Relaxed structures from a DFT study of the aqueous cleavage of the Hf-O bond of Hf(OH)3-OY(OH)2(H2O) (a cluster model of doped or mixed HfO2) by F⁻; 3 further explicit waters

They can include metastable forms and fragments. Learned potentials proposed many of the starting structures.

The reactants' complex (1 F, 13 H, 1 Hf, 10 O and 1 Y atoms, charge -1, singlet), relaxed in B3LYP-D4 in a continuum of water:
26
pbc="F F F"
O -0.433 0.985 2.367
Y 0.355 1.854 0.532
O 0.209 3.982 0.419
O 1.358 0.785 -1.335
O -1.534 1.052 -0.478
Hf -1.873 -1.075 -0.818
O -3.858 -0.707 -1.054
O -2.066 -3.037 -1.193
O -1.056 -1.318 1.016
F 3.243 -0.523 -0.139
O 1.532 -2.392 0.733
O 2.552 1.39 1.339
O -0.545 -0.779 -2.374
H 0.127 0.827 3.139
H -0.177 4.606 1.047
H 0.707 0.175 -1.786
H 2.115 0.216 -1.018
H -4.247 0.143 -0.801
H -1.688 -3.874 -1.478
H -0.878 -0.538 1.603
H 0.643 -1.974 0.805
H 2.141 -1.685 0.409
H 2.64 1.189 2.283
H 2.928 0.594 0.831
H -1.918 1.648 -1.138
H -0.277 -1.541 -2.908

The products' complex (1 F, 13 H, 1 Hf, 10 O and 1 Y atoms, charge -1, singlet), relaxed in B3LYP-D4 in a continuum of water:
26
pbc="F F F"
O 0.75 2.543 -0.3
Y -0.98 1.444 -1.103
O -2.28 2.769 -2.173
O -1.748 1.466 1.165
O 0.264 0.357 -2.543
Hf 0.981 -1.25 1.509
O -0.262 -2.196 0.137
O 1.652 0.603 1.325
O 1.706 -2.21 3.141
F 2.512 -2.071 0.408
O 2.701 -0.65 -2.008
O -2.1 -0.663 -0.883
O -0.784 -0.612 2.421
H 1.442 2.86 -0.898
H -2.235 3.089 -3.084
H -1.515 2.254 1.678
H -1.403 0.675 1.697
H 0.168 -2.726 -0.55
H 1.364 1.344 0.722
H 1.301 -2.06 4.007
H 2.633 -1.152 -1.173
H 1.785 -0.287 -2.174
H -2.874 -0.682 -0.299
H -1.435 -1.318 -0.487
H -0.154 -0.279 -3.14
H -1.49 -1.247 2.603

An intermediate (1 F, 13 H, 1 Hf, 10 O and 1 Y atoms, charge -1, singlet), relaxed in B3LYP-D4 in a continuum of water:
26
pbc="F F F"
O -1.339 -2.601 0.133
Y -1.963 -0.51 0.306
O -4.032 -0.247 0.751
O -0.728 -0.556 2.326
O -0.866 1.484 0.21
Hf 1.257 1.69 -0.25
O 0.917 0.145 -1.65
O 1.019 3.057 -1.78
O 1.513 0.212 1.308
F 1.166 3.234 1.088
O 1.367 -2.258 0.033
O -1.593 -0.266 -2.023
O 3.317 1.748 -0.388
H -1.639 -3.147 -0.606
H -4.734 -0.9 0.865
H -0.633 -1.421 2.753
H 0.211 -0.267 2.046
H 1.166 -0.738 -1.32
H 1.028 2.799 -2.711
H 2.324 0.225 1.833
H 1.468 -1.425 0.553
H 0.39 -2.443 0.065
H -1.733 -1.051 -2.574
H -0.581 -0.093 -2.015
H -1.177 2.126 0.865
H 3.875 1.201 0.181

The reactants' complex (1 F, 13 H, 1 Hf, 10 O and 1 Y atoms, charge -1, singlet), relaxed in B3LYP-D4 in a continuum of water:
26
pbc="F F F"
O -0.441 0.972 2.363
Y 0.347 1.853 0.533
O 0.202 3.982 0.435
O 1.353 0.789 -1.336
O -1.544 1.063 -0.48
Hf -1.883 -1.065 -0.836
O -3.859 -0.717 -1.116
O -2.087 -3.055 -1.203
O -1.068 -1.317 0.994
F 3.235 -0.521 -0.141
O 1.514 -2.403 0.686
O 2.545 1.388 1.342
O -0.544 -0.785 -2.38
H 0.121 0.809 3.133
H -0.198 4.599 1.061
H 0.705 0.178 -1.789
H 2.11 0.219 -1.018
H -4.309 0.071 -0.78
H -1.413 -3.743 -1.273
H -0.884 -0.543 1.589
H 0.628 -1.98 0.767
H 2.128 -1.692 0.38
H 2.631 1.185 2.285
H 2.92 0.592 0.833
H -1.934 1.665 -1.131
H -0.276 -1.544 -2.918

A reactant or product on its own (7 H, 1 Hf, 7 O and 1 Y atoms, singlet), relaxed in B3LYP-D4 in a continuum of water:
16
pbc="F F F"
O -1.178 2.904 -1.616
Y -1.42 0.974 -0.73
O -3.422 0.674 -0.019
O -0.584 -0.833 -1.986
O -0.055 0.653 0.905
Hf 1.293 -0.654 1.271
O 3.06 0.22 1.667
O 1.362 -1.719 -0.466
O 0.798 -1.806 2.838
H -0.5 3.577 -1.472
H -4.182 1.254 -0.157
H 0.195 -1.253 -1.506
H -0.315 -0.702 -2.908
H 3.261 1.152 1.5
H 1.769 -2.592 -0.559
H -0.083 -1.849 3.236

A reactant or product on its own (5 H, 4 O and 1 Y atoms, singlet), relaxed in B3LYP-D4 in a continuum of water:
10
pbc="F F F"
O -1.453 -0.014 -1.712
Y -0.243 -0.027 0.051
O -0.949 -1.507 1.423
O -0.311 1.9 0.973
O 1.998 -0.491 -0.579
H -1.905 0.733 -2.126
H -1.677 -2.135 1.332
H -0.559 2.146 1.874
H 2.695 -0.58 0.092
H 2.405 -0.026 -1.328
